Relaxed structures from a DFT study of the aqueous cleavage of the Si-N bond of Si(OH)3-NH2 (a cluster model of silicon nitride) by HF with H3PO4; 3 further explicit waters, its parts already together

They can include metastable forms and fragments. Learned potentials proposed many of the starting structures.

The reactants' complex (1 F, 15 H, 1 N, 10 O, 1 P and 1 Si atoms, singlet), relaxed in B3LYP-D4 in a continuum of water:
29
pbc="F F F"
O -0.606 -3.836 -0.913
Si -0.161 -2.287 -0.729
O 0.646 -1.894 -2.064
O 0.537 -2.034 0.694
N -1.683 -1.276 -0.735
F -2.619 -1.096 1.89
O 0.697 2.172 3.265
P -0.013 1.302 2.13
O -0.355 2.39 1.032
O 1.021 0.33 1.626
O -1.278 0.698 2.7
O 2.977 0.992 -0.122
O 1.475 0.613 -2.292
O -0.916 1.4 -1.325
H -0.95 -4.339 -0.159
H 0.997 -0.966 -2.195
H 0.71 -1.111 1.063
H -1.482 -0.272 -0.961
H -2.157 -1.279 0.192
H -2.365 -1.599 -1.432
H 0.105 2.776 3.745
H -0.598 2.025 0.122
H -2.019 -0.318 2.229
H 3.252 1.908 0.035
H 2.288 0.805 0.566
H 2.109 0.809 -1.543
H 1.903 0.909 -3.109
H -0.059 1.229 -1.797
H -1.457 1.945 -1.916

The products' complex (1 F, 15 H, 1 N, 10 O, 1 P and 1 Si atoms, singlet), relaxed in B3LYP-D4 in a continuum of water:
29
pbc="F F F"
O -2.172 -1.789 -0.193
Si -3.223 -0.618 -0.617
O -2.914 0.777 0.167
O -3.244 -0.493 -2.231
N 3.337 1.852 -0.43
F -4.712 -1.016 -0.174
O -0.27 1.232 -0.665
P 0.274 0.261 -1.826
O 0.355 -1.193 -1.124
O -0.788 0.253 -2.885
O 1.677 0.615 -2.212
O 1.288 -1.321 1.518
O 1.294 1.388 1.485
O -1.272 -2.023 2.262
H -1.894 -1.875 0.773
H 4.211 1.339 -0.28
H -2.36 -0.214 -2.611
H 3.554 2.818 -0.696
H 2.759 1.384 -1.181
H 0.316 1.323 0.144
H 2.767 1.842 0.439
H -0.535 -1.541 -0.86
H -2.011 1.126 -0.002
H 2.063 -1.874 1.703
H 1.144 -1.366 0.547
H 1.354 0.422 1.692
H 0.943 1.822 2.277
H -1.617 -1.343 2.861
H -0.324 -1.786 2.118

An intermediate (1 F, 15 H, 1 N, 10 O, 1 P and 1 Si atoms, singlet), relaxed in B3LYP-D4 in a continuum of water:
29
pbc="F F F"
O 1.412 0.285 0.455
Si 0.945 -1.145 1.194
O -0.706 -1.413 1.275
O 2.022 -2.071 2.061
N 0.745 -0.099 2.841
F 1.14 -2.066 -0.218
O -1.812 0.791 -1.156
P -1.859 1.7 0.13
O -2.274 0.705 1.28
O -0.384 2.194 0.389
O -2.785 2.849 0.07
O -0.211 1.362 -3.049
O -1.987 -2.033 -1.041
O 2.18 0.329 -2.169
H 1.714 0.213 -0.483
H -1.106 -1.842 0.477
H 2.411 -2.805 1.563
H 1.64 0.287 3.155
H 0.383 -0.669 3.612
H -0.107 2.317 -3.184
H 0.104 0.694 2.737
H -1.716 -0.133 1.342
H 0.334 1.483 0.408
H -1.172 1.071 -1.915
H 0.682 1.034 -2.779
H -2.045 -1.063 -1.173
H -2.904 -2.325 -0.922
H 2.966 0.878 -2.321
H 2.387 -0.527 -2.578

An intermediate (1 F, 15 H, 1 N, 10 O, 1 P and 1 Si atoms, singlet), relaxed in B3LYP-D4 in a continuum of water:
29
pbc="F F F"
O 0.709 0.05 0.81
Si 2.238 0.927 0.299
O 1.661 1.449 -1.137
O 3.138 -0.45 0.454
N 3.88 1.882 -0.039
F 2.023 1.89 1.604
O -0.468 -1.489 -0.858
P -1.206 -0.684 -1.914
O -1.154 -1.439 -3.326
O -2.765 -0.685 -1.601
O -0.681 0.7 -2.147
O -1.778 -2.668 1.229
O -1.311 1.405 1.669
O -3.232 -0.42 1
H -2.809 -1.282 1.259
H 3.717 2.883 -0.19
H 2.671 -1.249 0.74
H 4.36 1.534 -0.875
H 4.547 1.804 0.737
H 0.285 -0.608 0.15
H 0.766 1.159 -1.467
H -1.464 -2.36 -3.3
H -3 -0.539 -0.637
H -1.253 -2.328 0.462
H -1.155 -2.695 1.97
H -1.441 2.205 1.136
H -2.081 0.821 1.457
H -0.061 0.622 1.164
H -4.136 -0.433 1.349
